Relaxed structures from a DFT study of interstitial Mo at the Frank partial of interstitial type in Si (Fd-3m)

They can include metastable forms and reference structures, such as a clean host or a free molecule. Learned potentials proposed many of the starting structures, and made any amorphous part.

The defect in the dipole's cell (MoSi624, charge +1, net moment 1 μB), relaxed in r2SCAN:
625
Lattice="20.0514 -20.3168 -0.0005 20.2121 20.3168 -0.0013 0 0 15.3992" pbc="T T T"
Si 25.359 -12.395 0.021
Si 18.651 -9.757 0.018
Si 14.117 -9.162 0.002
Si 20.9 -9.009 0.041
Si 14.134 -6.771 0.042
Si 25.56 6.798 0.035
Si 18.798 9.021 0.038
Si 25.578 9.189 -0.002
Si 21.046 9.772 0.017
Si 14.337 12.4 0.018
Si 25.375 -10.051 0.06
Si 27.66 -9.527 0.108
Si 27.659 -7.143 0.124
Si 20.924 -6.658 0.082
Si 29.924 -6.577 0.117
Si 23.204 -5.969 0.104
Si 16.369 -5.898 0.068
Si 29.965 -4.182 0.115
Si 23.245 -3.593 0.144
Si 16.377 -3.518 0.118
Si 11.798 -2.812 0.12
Si 18.652 -2.735 0.128
Si 21.038 2.754 0.13
Si 27.893 2.849 0.108
Si 23.317 3.53 0.123
Si 16.451 3.604 0.141
Si 23.33 5.913 0.068
Si 16.495 5.98 0.1
Si 9.778 6.556 0.133
Si 18.773 6.67 0.079
Si 12.042 7.138 0.118
Si 12.04 9.519 0.098
Si 14.322 10.056 0.057
Si 25.53 -2.87 0.195
Si 18.714 -0.364 0.197
Si 20.992 0.382 0.199
Si 14.165 2.894 0.169
Si 9.758 4.16 0.177
Si 25.511 -0.456 0.278
Si 14.175 0.473 0.281
Si 11.914 -0.296 0.427
Si 27.753 0.337 0.415
Si 8.298 -1.339 1.47
Si 31.39 1.379 1.462
Si 6.011 -1.136 1.595
Si 33.674 1.154 1.594
Si 19.744 -19.146 1.747
Si 35.83 -1.943 1.738
Si 33.718 -1.109 1.656
Si 5.952 1.125 1.653
Si 3.842 1.955 1.736
Si 37.809 1.983 1.729
Si 22.085 18.35 1.729
Si 19.938 19.159 1.746
Si 17.561 -15.992 1.833
Si 6.384 -4.766 1.838
Si 8.502 -3.634 1.839
Si 31.201 3.675 1.824
Si 33.318 4.795 1.829
Si 19.936 15.215 1.85
Si 22.129 16.009 1.832
Si 24.117 -16.063 1.868
Si 19.757 -15.201 1.852
Si 26.442 -13.256 1.945
Si 13.086 -13.197 1.862
Si 19.757 -12.869 1.896
Si 15.269 -12.226 1.884
Si 21.993 -12.141 1.92
Si 15.275 -9.87 1.924
Si 10.81 -9.57 1.889
Si 17.503 -9.016 1.946
Si 10.856 -7.192 1.886
Si 33.326 -4.73 1.895
Si 35.623 -4.245 1.865
Si 6.362 4.736 1.898
Si 28.842 7.221 1.882
Si 22.195 9.032 1.945
Si 28.887 9.599 1.886
Si 24.422 9.892 1.922
Si 17.706 12.154 1.916
Si 24.43 12.249 1.884
Si 19.939 12.884 1.894
Si 26.613 13.225 1.863
Si 13.252 13.26 1.943
Si 28.742 -10.451 2.033
Si 22.016 -9.804 1.962
Si 24.296 -9.179 1.987
Si 31.004 -7.507 2.027
Si 24.322 -6.81 2.021
Si 17.518 -6.655 1.989
Si 12.978 -6.03 1.97
Si 19.782 -5.882 2.009
Si 12.966 -3.594 2.035
Si 19.798 -3.518 2.048
Si 22.078 -2.775 2.049
Si 26.725 3.632 2.018
Si 19.916 5.894 2.007
Si 26.717 6.066 1.963
Si 13.109 6.206 2.047
Si 22.178 6.67 1.988
Si 15.388 6.826 2.021
Si 8.695 7.488 2.043
Si 15.41 9.189 1.984
Si 17.685 9.819 1.959
Si 10.957 10.432 2.027
Si 26.614 -6.21 2.066
Si 26.665 -3.801 2.085
Si 28.977 -3.156 2.065
Si 15.226 -2.735 2.051
Si 22.138 -0.403 2.134
Si 17.572 0.423 2.127
Si 24.476 2.743 2.057
Si 17.596 2.799 2.069
Si 10.793 3.154 2.137
Si 19.883 3.531 2.051
Si 13.07 3.799 2.084
Si 15.305 -0.34 2.179
Si 24.418 0.339 2.192
Si 28.856 -0.703 2.351
Si 10.877 0.717 2.426
Si 8.825 -0.07 3.333
Si 30.85 0.125 3.327
Si 5.033 -1.926 3.542
Si 34.65 1.945 3.541
Si 32.505 -1.568 3.575
Si 2.878 -1.158 3.644
Si 36.804 1.172 3.643
Si 7.152 1.595 3.573
Si 20.757 -18.343 3.676
Si 36.839 -1.141 3.657
Si 2.843 1.154 3.661
Si 18.925 18.355 3.674
Si 20.831 -16.001 3.773
Si 23.047 -15.265 3.796
Si 16.467 -15.226 3.764
Si 23.077 -12.952 3.842
Si 16.431 -12.904 3.807
Si 18.645 -12.098 3.825
Si 11.96 -10.22 3.815
Si 9.707 -6.538 3.801
Si 5.18 -4.215 3.754
Si 9.726 -4.148 3.787
Si 32.239 -3.858 3.812
Si 7.445 3.879 3.82
Si 29.999 4.208 3.777
Si 34.509 4.235 3.75
Si 30.003 6.588 3.798
Si 32.135 7.736 3.792
Si 25.58 9.186 3.85
Si 27.74 10.253 3.813
Si 21.05 12.112 3.823
Si 27.785 12.617 3.793
Si 23.262 12.922 3.805
Si 16.615 12.958 3.838
Si 23.224 15.243 3.763
Si 16.644 15.272 3.791
Si 18.859 16.012 3.769
Si 25.357 -12.4 3.871
Si 25.37 -10.058 3.911
Si 18.649 -9.757 3.868
Si 14.12 -9.158 3.852
Si 20.9 -9.012 3.891
Si 14.135 -6.768 3.892
Si 20.921 -6.66 3.932
Si 16.37 -5.896 3.918
Si 27.939 2.896 3.933
Si 23.33 5.913 3.915
Si 16.495 5.98 3.95
Si 18.773 6.67 3.928
Si 25.561 6.794 3.888
Si 18.798 9.021 3.887
Si 21.046 9.771 3.866
Si 14.323 10.053 3.906
Si 14.338 12.397 3.865
Si 27.656 -9.546 3.959
Si 27.65 -7.171 3.981
Si 29.904 -6.588 3.96
Si 23.21 -5.988 3.955
Si 29.932 -4.206 4.003
Si 23.172 -3.607 3.982
Si 16.38 -3.517 3.97
Si 11.798 -2.812 3.97
Si 18.657 -2.735 3.982
Si 18.713 -0.364 4.045
Si 20.99 0.381 4.046
Si 21.038 2.753 3.979
Si 14.165 2.894 4.018
Si 23.317 3.53 3.969
Si 16.451 3.605 3.991
Si 9.758 4.16 4.028
Si 9.778 6.556 3.984
Si 12.041 7.139 3.969
Si 12.039 9.521 3.951
Si 25.448 -2.986 4.101
Mo 27.723 -2.237 4.139
Si 25.607 -0.419 4.149
Si 14.175 0.473 4.131
Si 11.914 -0.296 4.276
Si 27.833 0.397 4.306
Si 8.298 -1.339 5.32
Si 31.378 1.36 5.333
Si 6.011 -1.136 5.445
Si 33.67 1.151 5.443
Si 33.726 -1.112 5.497
Si 5.952 1.126 5.503
Si 19.745 -19.147 5.597
Si 35.837 -1.944 5.579
Si 3.842 1.955 5.586
Si 37.811 1.981 5.578
Si 22.085 18.349 5.578
Si 19.937 19.159 5.595
Si 24.117 -16.062 5.718
Si 17.56 -15.995 5.683
Si 19.755 -15.205 5.702
Si 13.082 -13.203 5.715
Si 19.752 -12.874 5.747
Si 15.266 -12.229 5.736
Si 10.81 -9.57 5.739
Si 10.856 -7.192 5.736
Si 6.385 -4.766 5.688
Si 33.329 -4.735 5.731
Si 35.624 -4.245 5.71
Si 8.503 -3.634 5.688
Si 31.187 3.659 5.692
Si 6.362 4.737 5.748
Si 33.309 4.786 5.687
Si 28.843 7.219 5.733
Si 28.887 9.598 5.738
Si 24.43 12.249 5.733
Si 19.939 12.884 5.744
Si 26.613 13.225 5.713
Si 19.934 15.215 5.699
Si 22.129 16.008 5.682
Si 26.442 -13.255 5.796
Si 21.987 -12.15 5.77
Si 15.274 -9.872 5.774
Si 22.005 -9.816 5.814
Si 24.281 -9.199 5.841
Si 17.503 -9.017 5.797
Si 17.519 -6.656 5.839
Si 12.978 -6.03 5.821
Si 26.724 6.051 5.81
Si 22.178 6.67 5.836
Si 22.195 9.032 5.793
Si 15.41 9.189 5.834
Si 17.685 9.819 5.809
Si 24.422 9.892 5.771
Si 17.705 12.154 5.766
Si 13.251 13.256 5.786
Si 28.743 -10.451 5.889
Si 31 -7.494 5.881
Si 24.301 -6.837 5.885
Si 26.59 -6.27 5.922
Si 19.782 -5.882 5.861
Si 12.966 -3.594 5.885
Si 19.806 -3.519 5.903
Si 22.092 -2.779 5.94
Si 15.226 -2.735 5.901
Si 24.474 2.749 5.898
Si 17.596 2.799 5.918
Si 19.884 3.531 5.899
Si 26.734 3.607 5.872
Si 13.071 3.799 5.934
Si 19.916 5.894 5.856
Si 13.108 6.206 5.898
Si 15.388 6.826 5.871
Si 8.696 7.488 5.895
Si 10.955 10.441 5.878
Si 26.542 -3.889 6.021
Si 28.881 -3.254 6.02
Si 22.146 -0.405 5.97
Si 15.305 -0.34 6.028
Si 17.572 0.423 5.976
Si 24.424 0.354 6.038
Si 10.792 3.154 5.987
Si 28.74 -0.667 6.279
Si 10.877 0.716 6.276
Si 8.825 -0.07 7.183
Si 30.849 0.04 7.164
Si 5.033 -1.926 7.392
Si 32.539 -1.594 7.421
Si 7.152 1.595 7.423
Si 34.651 1.943 7.389
Si 20.757 -18.343 7.526
Si 2.878 -1.158 7.494
Si 36.837 -1.143 7.505
Si 2.843 1.154 7.511
Si 36.805 1.17 7.491
Si 18.924 18.354 7.523
Si 20.831 -16.001 7.623
Si 23.048 -15.265 7.646
Si 16.468 -15.227 7.614
Si 5.181 -4.215 7.603
Si 9.726 -4.148 7.637
Si 29.961 4.177 7.636
Si 34.511 4.232 7.601
Si 32.123 7.724 7.643
Si 27.784 12.618 7.643
Si 23.225 15.243 7.612
Si 16.641 15.272 7.64
Si 18.858 16.012 7.619
Si 23.078 -12.952 7.692
Si 16.431 -12.906 7.657
Si 25.358 -12.398 7.723
Si 18.643 -12.1 7.676
Si 11.956 -10.229 7.665
Si 18.648 -9.759 7.719
Si 14.117 -9.163 7.702
Si 20.896 -9.012 7.742
Si 14.134 -6.771 7.742
Si 9.707 -6.538 7.651
Si 32.261 -3.879 7.656
Si 7.446 3.879 7.67
Si 29.987 6.567 7.651
Si 25.564 6.788 7.735
Si 18.798 9.02 7.736
Si 25.581 9.183 7.696
Si 21.046 9.771 7.715
Si 27.74 10.253 7.663
Si 21.051 12.112 7.672
Si 14.335 12.399 7.715
Si 23.262 12.922 7.654
Si 16.614 12.958 7.687
Si 25.373 -10.056 7.765
Si 27.662 -9.541 7.815
Si 27.659 -7.165 7.845
Si 20.919 -6.661 7.784
Si 29.918 -6.57 7.827
Si 23.198 -5.974 7.81
Si 16.369 -5.898 7.768
Si 16.38 -3.518 7.819
Si 11.799 -2.812 7.82
Si 18.657 -2.736 7.833
Si 21.039 2.753 7.827
Si 27.885 2.852 7.823
Si 23.316 3.534 7.817
Si 16.451 3.604 7.84
Si 23.33 5.915 7.764
Si 16.495 5.98 7.799
Si 9.778 6.556 7.835
Si 18.774 6.67 7.777
Si 12.041 7.141 7.819
Si 12.039 9.524 7.801
Si 14.322 10.055 7.756
Si 29.952 -4.168 7.912
Si 23.229 -3.598 7.861
Si 25.503 -2.877 7.915
Si 18.717 -0.364 7.89
Si 20.996 0.381 7.89
Si 14.166 2.893 7.867
Si 9.758 4.16 7.878
Si 25.507 -0.456 8.005
Si 14.175 0.473 7.98
Si 11.914 -0.296 8.126
Si 27.742 0.353 8.132
Si 8.298 -1.339 9.171
Si 31.376 1.342 9.154
Si 6.01 -1.136 9.295
Si 33.667 1.149 9.286
Si 19.745 -19.147 9.446
Si 35.843 -1.945 9.433
Si 33.734 -1.112 9.352
Si 5.952 1.126 9.353
Si 3.842 1.955 9.437
Si 37.81 1.981 9.427
Si 22.085 18.35 9.428
Si 19.937 19.159 9.444
Si 17.561 -15.995 9.532
Si 6.384 -4.766 9.537
Si 8.502 -3.634 9.538
Si 31.186 3.643 9.53
Si 33.304 4.782 9.533
Si 19.936 15.214 9.548
Si 22.129 16.009 9.53
Si 24.118 -16.063 9.568
Si 19.756 -15.204 9.552
Si 26.443 -13.255 9.647
Si 13.079 -13.208 9.564
Si 19.754 -12.873 9.597
Si 15.263 -12.232 9.585
Si 21.989 -12.146 9.62
Si 15.272 -9.874 9.624
Si 10.809 -9.571 9.589
Si 17.5 -9.019 9.647
Si 10.856 -7.193 9.586
Si 33.33 -4.736 9.595
Si 35.625 -4.245 9.563
Si 6.363 4.736 9.598
Si 28.838 7.219 9.585
Si 22.195 9.033 9.643
Si 28.886 9.597 9.588
Si 24.422 9.89 9.619
Si 17.705 12.153 9.614
Si 24.43 12.247 9.582
Si 19.939 12.883 9.593
Si 26.613 13.226 9.563
Si 13.254 13.256 9.642
Si 28.743 -10.452 9.742
Si 22.009 -9.811 9.663
Si 24.285 -9.186 9.69
Si 31.004 -7.495 9.741
Si 24.305 -6.823 9.73
Si 17.516 -6.657 9.69
Si 12.978 -6.031 9.67
Si 19.778 -5.883 9.712
Si 12.966 -3.594 9.735
Si 19.883 3.531 9.748
Si 26.719 3.627 9.737
Si 19.916 5.894 9.705
Si 26.715 6.06 9.67
Si 13.109 6.205 9.746
Si 22.178 6.671 9.685
Si 15.388 6.826 9.72
Si 8.696 7.487 9.747
Si 15.411 9.189 9.683
Si 17.685 9.818 9.658
Si 10.955 10.441 9.73
Si 26.584 -6.206 9.76
Si 26.615 -3.797 9.809
Si 19.803 -3.519 9.757
Si 28.885 -3.13 9.842
Si 22.086 -2.785 9.781
Si 15.227 -2.736 9.751
Si 22.117 -0.408 9.831
Si 17.574 0.423 9.823
Si 17.596 2.799 9.767
Si 24.464 2.756 9.754
Si 10.793 3.153 9.837
Si 13.071 3.799 9.783
Si 15.306 -0.341 9.876
Si 24.378 0.36 9.894
Si 28.804 -0.691 10.116
Si 10.878 0.716 10.125
Si 8.826 -0.07 11.033
Si 30.857 0.083 11.028
Si 5.032 -1.926 11.242
Si 34.646 1.941 11.236
Si 32.531 -1.582 11.27
Si 2.876 -1.159 11.345
Si 36.802 1.171 11.34
Si 7.153 1.595 11.273
Si 20.756 -18.343 11.377
Si 36.842 -1.141 11.357
Si 2.842 1.154 11.361
Si 34.509 4.23 11.448
Si 18.927 18.355 11.375
Si 20.832 -16.001 11.472
Si 23.049 -15.264 11.496
Si 16.466 -15.228 11.462
Si 23.079 -12.95 11.542
Si 16.43 -12.906 11.506
Si 18.643 -12.099 11.525
Si 11.955 -10.23 11.514
Si 9.707 -6.538 11.5
Si 5.18 -4.215 11.453
Si 9.726 -4.148 11.486
Si 32.246 -3.868 11.512
Si 7.446 3.879 11.52
Si 29.966 4.169 11.479
Si 29.989 6.561 11.496
Si 32.123 7.722 11.491
Si 27.739 10.255 11.513
Si 21.05 12.111 11.522
Si 27.784 12.618 11.492
Si 23.262 12.921 11.503
Si 16.617 12.958 11.537
Si 23.224 15.242 11.461
Si 16.647 15.271 11.488
Si 18.862 16.012 11.468
Si 25.359 -12.395 11.572
Si 25.373 -10.051 11.612
Si 18.648 -9.759 11.568
Si 14.116 -9.164 11.552
Si 20.897 -9.011 11.591
Si 14.133 -6.772 11.592
Si 20.921 -6.66 11.632
Si 16.368 -5.899 11.618
Si 23.326 5.917 11.616
Si 16.496 5.98 11.649
Si 18.774 6.67 11.627
Si 25.557 6.798 11.59
Si 18.798 9.02 11.586
Si 25.578 9.188 11.55
Si 12.041 9.52 11.649
Si 21.046 9.771 11.565
Si 14.324 10.054 11.606
Si 14.34 12.397 11.567
Si 27.658 -9.523 11.658
Si 27.653 -7.14 11.678
Si 29.915 -6.553 11.677
Si 23.199 -5.971 11.656
Si 29.934 -4.153 11.721
Si 23.238 -3.595 11.698
Si 16.378 -3.519 11.671
Si 25.521 -2.882 11.741
Si 11.798 -2.812 11.669
Si 18.655 -2.737 11.684
Si 18.706 -0.365 11.745
Si 20.978 0.382 11.746
Si 21.033 2.754 11.68
Si 27.892 2.838 11.664
Si 14.166 2.893 11.717
Si 23.309 3.537 11.67
Si 16.452 3.604 11.69
Si 9.758 4.159 11.728
Si 9.779 6.555 11.685
Si 12.042 7.138 11.668
Si 25.516 -0.459 11.838
Si 14.177 0.473 11.829
Si 11.916 -0.296 11.975
Si 27.771 0.322 11.972
Si 8.298 -1.339 13.02
Si 31.386 1.358 13.015
Si 6.01 -1.136 13.144
Si 33.673 1.151 13.142
Si 33.733 -1.111 13.199
Si 5.952 1.125 13.203
Si 19.743 -19.147 13.296
Si 35.842 -1.944 13.283
Si 3.842 1.956 13.286
Si 37.808 1.98 13.277
Si 22.083 18.349 13.28
Si 19.935 19.159 13.298
Si 24.118 -16.062 13.418
Si 17.562 -15.995 13.381
Si 19.757 -15.203 13.401
Si 13.082 -13.204 13.412
Si 19.755 -12.872 13.445
Si 15.265 -12.229 13.434
Si 10.809 -9.571 13.438
Si 10.855 -7.192 13.435
Si 6.384 -4.765 13.387
Si 33.34 -4.733 13.432
Si 35.633 -4.244 13.41
Si 8.503 -3.634 13.388
Si 31.19 3.656 13.38
Si 6.363 4.737 13.448
Si 33.309 4.787 13.382
Si 28.839 7.218 13.43
Si 28.886 9.597 13.435
Si 24.429 12.251 13.433
Si 19.939 12.884 13.444
Si 26.613 13.226 13.413
Si 19.934 15.215 13.4
Si 22.129 16.008 13.381
Si 26.443 -13.254 13.495
Si 21.99 -12.145 13.469
Si 15.273 -9.872 13.474
Si 22.011 -9.809 13.512
Si 24.286 -9.183 13.538
Si 17.502 -9.017 13.496
Si 17.518 -6.656 13.539
Si 12.977 -6.031 13.52
Si 26.717 6.058 13.515
Si 22.177 6.67 13.539
Si 22.194 9.033 13.495
Si 15.411 9.189 13.534
Si 17.685 9.818 13.509
Si 24.42 9.895 13.471
Si 17.706 12.154 13.466
Si 13.256 13.258 13.49
Si 28.742 -10.444 13.584
Si 31.007 -7.5 13.575
Si 24.308 -6.82 13.575
Si 26.587 -6.202 13.608
Si 19.781 -5.881 13.56
Si 12.964 -3.594 13.585
Si 19.811 -3.518 13.603
Si 22.098 -2.784 13.623
Si 15.223 -2.735 13.6
Si 17.595 2.8 13.619
Si 24.466 2.754 13.6
Si 19.882 3.532 13.601
Si 26.722 3.621 13.576
Si 13.071 3.798 13.633
Si 19.915 5.895 13.557
Si 13.11 6.205 13.596
Si 15.389 6.826 13.571
Si 8.695 7.493 13.594
Si 10.957 10.438 13.576
Si 26.621 -3.794 13.656
Si 28.891 -3.129 13.674
Si 22.12 -0.408 13.676
Si 15.304 -0.34 13.729
Si 17.571 0.424 13.678
Si 24.382 0.358 13.728
Si 10.793 3.153 13.687
Si 28.808 -0.689 13.976
Si 10.878 0.716 13.975
Si 8.826 -0.07 14.882
Si 30.86 0.09 14.882
Si 5.033 -1.926 15.092
Si 32.529 -1.577 15.117
Si 7.153 1.595 15.122
Si 34.651 1.943 15.089
Si 20.756 -18.342 15.226
Si 2.878 -1.158 15.194
Si 36.834 -1.142 15.211
Si 2.842 1.154 15.21
Si 36.804 1.172 15.193
Si 18.921 18.355 15.227
Si 20.831 -16 15.322
Si 23.048 -15.263 15.346
Si 16.471 -15.225 15.311
Si 5.18 -4.215 15.303
Si 9.726 -4.148 15.336
Si 29.968 4.18 15.326
Si 34.515 4.234 15.296
Si 29.988 6.569 15.344
Si 32.125 7.726 15.34
Si 27.784 12.618 15.342
Si 23.225 15.243 15.312
Si 16.642 15.272 15.342
Si 18.858 16.012 15.321
Si 16.433 -12.904 15.355
Si 23.079 -12.949 15.391
Si 18.646 -12.097 15.374
Si 11.956 -10.227 15.363
Si 9.707 -6.538 15.35
Si 32.272 -3.868 15.355
Si 7.446 3.879 15.369
Si 27.74 10.254 15.361
Si 21.051 12.112 15.373
Si 23.262 12.922 15.355
Si 16.615 12.959 15.388
